Relaxed structures from a DFT study of interstitial H in amorphous In-Ga-Zn oxide (In:Ga:Zn = 3:2:1)

They can include metastable forms and reference structures, such as a clean host or a free molecule. Learned potentials proposed many of the starting structures, and made any amorphous part.

A periodic cell (Ga24HIn36O102Zn12, charge -1), relaxed in HSE06:
175
Lattice="13.0773 0 0 0 13.0773 0 0 0 13.0773" pbc="T T T"
In 1.626 0.543 0.007
O 5.189 11.876 0.042
In 1.08 3.88 0.277
In 10.518 9.415 0.527
O 5.342 6.627 0.631
O 0.806 10.402 0.551
Ga 11.797 1.247 0.662
In 8.613 12.721 0.734
In 8.958 5.116 0.893
O 12.616 8.105 0.919
O 2.881 4.813 1.096
O 3.079 8.852 1.221
O 2.724 12.278 1.237
O 1.934 2.17 1.276
O 7.589 11.031 1.306
O 0.014 0.152 1.442
O 4.871 1.465 1.434
Zn 7.657 8.409 1.502
Ga 1.219 8.72 1.63
In 6.786 2.381 1.696
O 5.419 3.998 1.798
O 0.13 4.534 1.995
O 10.943 10.842 2.042
O 11.32 2.348 2.076
O 10.439 5.815 2.121
O 8.494 3.53 2.225
In 12.373 6.422 2.219
O 7.85 6.541 2.178
In 12.936 11.325 2.245
Zn 4.294 12.85 2.231
In 3.599 2.942 2.289
O 9.52 8.643 2.397
O 6.032 9.17 2.395
O 8.936 0.592 2.535
In 5.945 5.866 2.545
O 1.331 7.013 2.553
Ga 2.64 5.75 2.684
Ga 4.282 8.587 2.66
Ga 9.648 2.243 2.807
Zn 1.34 0.805 2.905
Ga 12.561 3.289 3.119
Ga 6.799 10.825 3.11
O 4.155 6.788 3.203
O 0.745 9.663 3.159
O 5.861 12.449 3.271
O 3.2 0.98 3.542
Ga 10.004 10.069 3.481
In 9.473 6.843 3.713
O 6.694 2.197 3.827
O 2.921 4.274 3.859
O 0.612 2.188 3.98
O 8.559 11.071 3.968
O 3.65 9.532 4.093
O 0.645 12.256 4.062
O 11.78 7.024 4.2
Zn 9.229 12.948 4.345
O 6.277 5.099 4.462
Ga 6.262 0.602 4.595
O 9.442 2.274 4.621
O 11.768 3.928 4.597
Zn 12.797 8.674 4.587
Zn 1.999 10.562 4.568
In 7.852 3.753 4.771
O 11.161 9.756 4.856
O 6.255 10.407 4.966
Zn 1.745 3.299 5.098
O 9.248 5.331 5.167
Ga 3.291 0.494 5.285
O 8.742 8.2 5.318
O 10.898 13.04 5.315
Ga 4.874 9.364 5.477
Ga 12.718 12.766 5.493
In 4.718 5.76 5.591
O 5.672 7.677 5.679
O 7.684 13.07 5.669
O 4.964 0.951 5.847
In 11.802 5.559 5.81
O 2.887 11.89 5.815
In 11.073 2.319 5.885
O 1.04 9.41 5.871
Zn 7.729 10.956 6.012
O 2.923 6.432 6.145
O 2.483 1.776 6.408
Ga 7.32 7.889 6.446
O 12.758 1.253 6.556
In 10.275 8.952 6.58
O 0.966 3.773 6.833
O 0.2 6.544 6.822
Zn 2.367 8.133 6.759
O 8.001 3.326 6.889
O 3.866 9.503 7.031
O 12.642 11.691 7.009
O 9.35 10.829 7.119
O 10.968 3.916 7.212
O 4.894 4.348 7.215
O 10.742 6.945 7.224
Zn 1.716 5.436 7.329
In 7.94 1.188 7.356
In 9.351 5.256 7.371
Ga 0.469 10.136 7.499
Ga 3.476 11.413 7.505
O 10.018 1.243 7.618
Ga 0.951 2.096 7.568
In 4.192 2.211 7.55
O 7.695 6.474 7.607
O 7.177 9.342 7.598
In 10.757 12.352 7.594
O 11.87 9.256 7.992
Zn 6.587 3.698 8.097
O 6.091 1.677 8.245
Ga 12.496 7.443 8.219
O 5.223 11.364 8.156
O 1.184 8.501 8.358
O 3.653 0.196 8.545
O 1.886 11.09 8.527
O 7.672 12.725 8.831
In 5.451 9.373 8.864
Ga 5.604 12.983 8.94
O 2.424 5.937 9.019
In 10.38 2.696 9.13
O 5.37 7.268 9.068
In 8.398 10.698 9.142
In 4.375 5.312 9.195
O 0.944 1.386 9.286
O 3.655 3.238 9.274
Ga 7.028 6.598 9.319
O 9.706 4.776 9.442
O 10.471 11.586 9.536
O 6.497 4.797 9.656
O 9.519 9.036 9.802
H 3.837 9.223 9.818
O 12.408 6.755 9.933
Zn 11.288 9.809 9.905
In 2.099 12.749 9.945
O 12.161 3.366 9.99
O 8.472 2.475 10.07
In 2.062 9.257 10.066
O 6.811 10.093 10.348
O 11.102 0.942 10.381
O 5.828 0.225 10.708
Ga 12.743 1.73 10.7
In 7.801 0.749 10.85
In 11.436 5.11 10.829
O 8.012 6.705 10.825
O 13.057 9.531 10.77
Ga 3.316 2.668 10.948
In 1.801 5.668 10.906
In 8.239 4.413 10.982
Ga 9.022 8.132 11.295
O 2.248 10.984 11.322
Ga 10.548 12.456 11.31
O 3.997 5.749 11.356
O 3.021 0.882 11.509
O 1.877 3.657 11.454
O 0.427 12.8 11.461
O 1.956 7.725 11.651
O 8.667 12.129 11.658
In 12.779 7.7 11.899
O 4.798 2.861 11.997
Ga 0.202 10.978 11.97
O 9.979 4.693 12.213
O 0.072 5.567 12.193
O 10.672 7.903 12.16
O 4.809 9.371 12.244
O 11.348 10.941 12.165
In 6.64 10.466 12.408
In 5.112 0.805 12.535
In 3.976 7.56 12.502
O 12.927 2.133 12.557
O 7.288 4.427 12.82
In 5.181 4.706 12.828
O 8.327 9.029 12.794
O 10.426 0.38 13.016
O 7.29 1.17 13.071
In 3.417 10.734 13.064

A periodic cell (Ga24HIn36O102Zn12, charge -1), relaxed in r2SCAN:
175
Lattice="13.0773 0 0 0 13.0773 0 0 0 13.0773" pbc="T T T"
In 1.542 0.644 0.007
O 7.251 1.116 0.004
In 3.167 10.847 0.093
In 1.039 3.92 0.293
In 10.539 9.386 0.543
O 0.853 10.465 0.549
O 5.271 6.689 0.559
Ga 11.743 1.279 0.672
In 8.635 12.715 0.784
In 8.938 5.132 0.903
O 12.567 8.2 0.936
O 2.897 4.8 1.065
O 3.13 8.982 1.156
O 1.879 2.216 1.334
O 7.544 11.053 1.337
O 2.644 12.437 1.349
O 4.855 1.468 1.432
O 13.027 0.174 1.452
Zn 7.674 8.465 1.508
In 6.771 2.466 1.615
Ga 1.236 8.756 1.59
O 5.374 4.042 1.831
O 11.305 2.417 2.067
O 0.193 4.583 2.08
O 10.443 5.823 2.124
O 7.848 6.578 2.143
O 10.908 10.884 2.052
In 12.371 6.462 2.211
In 3.588 2.952 2.324
O 8.485 3.561 2.277
In 12.908 11.348 2.277
Zn 4.261 12.901 2.314
O 9.524 8.653 2.431
In 5.931 5.939 2.502
O 1.356 7.059 2.451
O 6.062 9.151 2.466
O 9.001 0.586 2.563
Ga 2.641 5.77 2.633
Ga 4.284 8.629 2.632
Ga 9.646 2.264 2.835
Zn 1.343 0.806 2.908
Ga 12.571 3.3 3.137
O 0.758 9.676 3.149
O 4.131 6.83 3.174
Ga 6.773 10.824 3.163
O 5.839 12.456 3.282
Ga 9.998 10.093 3.503
O 3.201 1.042 3.593
In 9.465 6.855 3.725
O 6.657 2.208 3.787
O 2.914 4.327 3.874
O 0.595 2.173 4.013
O 8.536 11.077 3.994
O 3.643 9.55 4.092
O 0.666 12.263 4.085
O 11.799 7.043 4.206
O 6.288 5.149 4.425
Zn 9.232 12.958 4.379
Ga 6.26 0.625 4.593
O 9.41 2.251 4.648
O 11.718 3.922 4.592
Zn 12.805 8.688 4.598
Zn 1.998 10.578 4.569
In 7.829 3.761 4.743
O 11.175 9.783 4.867
O 6.214 10.445 5.021
Zn 1.744 3.318 5.093
O 9.249 5.329 5.165
Ga 3.284 0.503 5.325
O 8.722 8.216 5.332
O 10.909 13.03 5.331
Ga 4.849 9.357 5.505
Ga 12.734 12.771 5.523
In 4.702 5.752 5.555
O 5.662 7.682 5.672
O 7.673 13.071 5.675
In 11.824 5.55 5.815
O 2.884 11.889 5.841
O 4.972 0.945 5.876
In 11.062 2.306 5.896
O 1.05 9.419 5.876
Zn 7.723 10.957 6.034
O 2.914 6.424 6.15
O 2.467 1.808 6.415
Ga 7.299 7.896 6.473
O 12.75 1.25 6.596
In 10.275 8.941 6.585
O 0.907 3.8 6.805
O 0.225 6.584 6.797
Zn 2.349 8.112 6.772
O 7.989 3.325 6.881
O 12.662 11.695 7.046
O 3.846 9.479 7.082
O 9.349 10.83 7.122
O 10.976 3.905 7.24
O 4.898 4.328 7.189
O 10.756 6.927 7.233
Zn 1.704 5.43 7.332
In 7.918 1.18 7.379
In 9.35 5.239 7.369
Ga 0.479 10.129 7.519
Ga 3.481 11.399 7.53
O 9.999 1.24 7.624
Ga 0.939 2.132 7.58
In 4.199 2.215 7.557
O 7.714 6.473 7.61
O 7.156 9.345 7.635
In 10.761 12.354 7.629
O 11.874 9.248 7.993
Zn 6.593 3.704 8.097
Ga 12.502 7.428 8.225
O 5.2 11.323 8.239
O 6.085 1.676 8.306
O 1.192 8.499 8.378
O 3.649 0.204 8.545
O 1.904 11.063 8.571
O 5.381 7.202 8.933
In 5.407 9.322 8.95
O 7.652 12.697 8.858
O 2.38 5.954 9.016
Ga 5.591 12.965 8.971
In 10.354 2.701 9.142
In 8.37 10.647 9.129
In 4.343 5.314 9.151
O 0.935 1.412 9.293
O 3.601 3.244 9.263
Ga 7.031 6.568 9.319
O 9.66 4.785 9.47
O 10.443 11.547 9.568
O 6.485 4.772 9.665
O 9.52 8.97 9.777
O 12.44 6.726 9.935
Zn 11.27 9.768 9.884
In 2.081 12.77 9.941
O 12.14 3.364 10.018
O 8.438 2.454 10.079
In 2.028 9.245 10.117
O 11.063 0.919 10.352
O 6.846 10.011 10.408
O 4.025 9.081 10.533
Ga 12.707 1.709 10.703
O 5.809 0.154 10.754
O 13.007 9.554 10.776
In 7.784 0.724 10.886
In 11.395 5.118 10.856
In 1.787 5.706 10.935
O 7.932 6.706 10.887
Ga 3.301 2.686 10.95
In 8.17 4.375 11.024
O 4.004 5.783 11.288
Ga 9.012 8.112 11.302
Ga 10.516 12.44 11.317
O 2.153 11.044 11.352
O 0.359 12.864 11.445
O 2.989 0.894 11.528
O 1.871 3.681 11.474
O 1.883 7.718 11.74
O 8.625 12.068 11.711
In 12.767 7.699 11.912
O 4.788 2.856 12
Ga 0.161 11.021 11.957
O 9.93 4.636 12.232
O 0.012 5.554 12.249
In 4.196 7.744 12.168
O 10.665 7.825 12.152
O 11.339 10.972 12.229
In 6.723 10.513 12.429
In 5.048 0.758 12.554
O 12.896 2.16 12.571
H 5.469 9.097 12.738
O 8.426 9.056 12.829
O 7.218 4.349 12.896
In 5.047 4.735 12.853
O 10.374 0.443 12.976
O 5.031 11.733 13.04

A periodic cell (Ga24HIn36O102Zn12, charge -1), relaxed in HSE06:
175
Lattice="13.0773 0 0 0 13.0773 0 0 0 13.0773" pbc="T T T"
In 1.546 0.64 0.005
O 7.234 1.136 0.021
In 3.171 10.847 0.081
In 1.034 3.919 0.286
In 10.537 9.393 0.542
O 0.843 10.465 0.55
O 5.263 6.682 0.553
Ga 11.751 1.278 0.675
In 8.619 12.746 0.767
In 8.943 5.125 0.901
O 12.587 8.176 0.928
O 2.872 4.801 1.074
O 3.123 8.998 1.159
O 1.871 2.216 1.316
O 7.533 11.092 1.317
O 2.655 12.431 1.318
O 4.839 1.47 1.443
O 13.034 0.171 1.451
Zn 7.669 8.43 1.513
In 6.75 2.444 1.648
Ga 1.235 8.751 1.595
O 5.378 4.035 1.801
O 0.131 4.584 2.031
O 11.298 2.404 2.073
O 10.428 5.845 2.123
O 10.938 10.839 2.058
O 8.479 3.534 2.227
In 12.361 6.469 2.216
O 7.829 6.552 2.159
In 3.566 2.975 2.284
In 12.919 11.347 2.272
Zn 4.235 12.919 2.336
O 9.514 8.64 2.436
O 6.062 9.172 2.444
In 5.915 5.915 2.504
O 1.349 7.056 2.467
O 9.003 0.578 2.559
Ga 2.643 5.78 2.634
Ga 4.29 8.637 2.621
Ga 9.634 2.258 2.825
Zn 1.317 0.822 2.916
Ga 12.546 3.322 3.13
O 4.138 6.84 3.147
O 0.766 9.682 3.146
Ga 6.776 10.832 3.149
O 5.823 12.451 3.295
Ga 9.998 10.074 3.5
O 3.172 1.036 3.6
In 9.454 6.844 3.729
O 6.687 2.194 3.796
O 2.895 4.317 3.842
O 0.581 2.206 3.993
O 8.542 11.072 3.976
O 3.66 9.544 4.091
O 0.637 12.266 4.086
O 11.806 7.034 4.209
O 6.245 5.106 4.421
Zn 9.23 12.954 4.37
Ga 6.254 0.619 4.599
O 9.425 2.274 4.636
O 11.728 3.944 4.604
Zn 12.806 8.696 4.587
Zn 2.009 10.565 4.581
In 7.815 3.755 4.766
O 11.167 9.768 4.867
O 6.232 10.427 5.011
Zn 1.744 3.313 5.085
O 9.2 5.33 5.158
Ga 3.28 0.504 5.33
O 8.733 8.214 5.348
O 10.887 13.021 5.354
Ga 4.863 9.351 5.502
Ga 12.709 12.763 5.525
In 4.734 5.761 5.606
O 5.684 7.679 5.681
O 7.671 13.072 5.673
In 11.852 5.56 5.823
O 2.893 11.89 5.846
O 4.965 0.958 5.864
In 11.056 2.32 5.895
O 1.044 9.419 5.886
Zn 7.738 10.955 6.016
O 2.94 6.423 6.165
O 2.474 1.8 6.43
Ga 7.312 7.907 6.49
O 12.745 1.262 6.564
In 10.286 8.939 6.583
O 0.932 3.791 6.81
O 0.235 6.575 6.823
Zn 2.354 8.115 6.781
O 7.984 3.308 6.883
O 3.853 9.481 7.067
O 9.347 10.815 7.126
O 12.647 11.698 7.053
O 10.971 3.909 7.228
O 4.902 4.327 7.212
O 10.767 6.925 7.209
Zn 1.722 5.425 7.342
In 7.918 1.167 7.375
In 9.361 5.244 7.356
Ga 0.477 10.135 7.524
Ga 3.475 11.383 7.534
O 9.994 1.235 7.633
Ga 0.932 2.119 7.569
In 4.193 2.205 7.575
O 7.737 6.478 7.612
In 10.744 12.346 7.625
O 7.149 9.343 7.66
O 11.876 9.245 7.994
Zn 6.593 3.679 8.114
Ga 12.507 7.435 8.231
O 6.086 1.66 8.281
O 5.169 11.309 8.287
O 1.195 8.508 8.39
O 3.65 0.204 8.553
O 1.898 11.071 8.57
O 5.396 7.199 8.936
O 7.637 12.694 8.854
O 2.396 5.92 9.036
In 5.417 9.318 8.981
Ga 5.585 12.961 8.98
In 10.348 2.691 9.143
In 8.365 10.654 9.136
In 4.361 5.311 9.163
O 0.927 1.399 9.281
O 3.649 3.236 9.287
Ga 7.045 6.566 9.311
O 9.674 4.772 9.451
O 10.433 11.56 9.559
O 6.506 4.777 9.664
O 9.512 8.999 9.795
O 12.394 6.745 9.935
Zn 11.267 9.784 9.893
In 2.087 12.772 9.945
O 12.127 3.347 10.008
O 8.453 2.462 10.103
In 2.024 9.242 10.13
O 11.067 0.918 10.364
O 6.845 10.039 10.427
O 4.017 9.046 10.529
O 5.802 0.224 10.747
Ga 12.708 1.7 10.699
In 11.413 5.105 10.833
O 13.011 9.549 10.79
In 7.771 0.744 10.881
O 7.958 6.722 10.863
Ga 3.314 2.686 10.968
In 8.204 4.401 11.011
In 1.82 5.697 10.951
O 4.026 5.775 11.29
Ga 9.018 8.127 11.31
O 2.162 11.034 11.348
Ga 10.51 12.449 11.319
O 0.38 12.856 11.448
O 2.987 0.896 11.53
O 1.885 3.682 11.483
O 1.887 7.703 11.733
O 8.628 12.118 11.702
In 12.767 7.687 11.906
O 4.78 2.855 12.037
Ga 0.159 11.019 11.961
O 9.947 4.69 12.22
O 0.027 5.549 12.207
In 4.192 7.728 12.166
O 10.675 7.874 12.157
O 11.336 10.979 12.216
In 6.709 10.497 12.45
In 5.047 0.756 12.566
O 12.896 2.151 12.564
H 5.447 9.1 12.749
In 5.106 4.74 12.827
O 8.418 9.053 12.841
O 7.245 4.406 12.857
O 10.383 0.435 12.995
O 5.025 11.731 12.993
